Relaxed crystal structures

Cs2AgTaS4 (Fddd), relaxed in PBE:
{"group": "Fddd", "origin": 2, "cell": {"a": 5.97, "b": 14.557, "c": 25.185}, "sites": [["Ta", "8a", 0.125, 0.125, 0.125], ["Ag", "8b", 0.125, 0.125, 0.625], ["Cs", "16g", 0.125, 0.125, 0.4487], ["S", "32h", 0.9086, 0.2193, 0.1777]]}

Cs2BeSiS4 (C2), relaxed in PBE:
{"group": "C2", "cell": {"a": 7.496, "b": 12.483, "c": 5.522, "beta": 111.19}, "sites": [["Si", "2a", 0, 0.998, 0], ["Be", "2b", 0, 0.0008, 0.5], ["Cs", "2a", 0, 0.3526, 0], ["Cs", "2b", 0, 0.6454, 0.5], ["S", "4c", 0.1658, 0.0919, 0.835], ["S", "4c", 0.1659, 0.907, 0.3334]]}

CsAlS2 (C2/c), relaxed in PBE:
{"group": "C2/c", "cell": {"a": 7.706, "b": 12.515, "c": 5.828, "beta": 111.95}, "sites": [["Cs", "4e", 0, 0.3537, 0.25], ["Al", "4e", 0, 0.9972, 0.25], ["S", "8f", 0.1753, 0.0968, 0.0915]]}

CsAlS2 (I-42d), relaxed in PBE:
{"group": "I-42d", "cell": {"a": 7.191, "c": 9.031}, "sites": [["Al", "4a", 0, 0, 0], ["Cs", "4b", 0, 0, 0.5], ["S", "8d", 0.1173, 0.25, 0.125]]}

Cs2MgSiS4 (C2), relaxed in PBE:
{"group": "C2", "cell": {"a": 7.719, "b": 12.423, "c": 5.984, "beta": 112.36}, "sites": [["Si", "2a", 0, 0.998, 0], ["Mg", "2b", 0, 0.0058, 0.5], ["Cs", "2a", 0, 0.3556, 0], ["Cs", "2b", 0, 0.6468, 0.5], ["S", "4c", 0.1764, 0.0973, 0.879], ["S", "4c", 0.1716, 0.9025, 0.3041]]}

Cs2BeSiS4 (Imm2), relaxed in PBE:
{"group": "Imm2", "cell": {"a": 7.243, "b": 12.09, "c": 5.49}, "sites": [["Si", "2a", 0, 0, 0.25], ["Be", "2a", 0, 0, 0.7565], ["S", "4c", 0.2277, 0, 0.0049], ["S", "4d", 0, 0.1351, 0.5027], ["Cs", "4d", 0, 0.3206, -0.0075]]}

Cs2BeSiS4 (F222), relaxed in PBE:
{"group": "F222", "cell": {"a": 5.52, "b": 13.974, "c": 24.972}, "sites": [["Be", "4a", 0, 0, 0], ["Si", "4b", 0, 0, 0.5], ["Be", "4c", 0.25, 0.25, 0.25], ["Si", "4d", 0.25, 0.25, 0.75], ["Cs", "8g", 0, 0, 0.3231], ["Cs", "8h", 0.25, 0.25, 0.4267], ["S", "16k", 0.7487, 0.0826, 0.0465], ["S", "16k", 0.9997, 0.6667, 0.704]]}

Cs2BeSiS4 (Fddd), relaxed in PBE:
{"group": "Fddd", "origin": 2, "cell": {"a": 5.527, "b": 13.981, "c": 24.911}, "sites": [["Be", "8a", 0.125, 0.125, 0.125], ["Si", "8b", 0.125, 0.125, 0.625], ["Cs", "16g", 0.125, 0.125, 0.448], ["S", "32h", 0.8737, 0.2074, 0.1716]]}
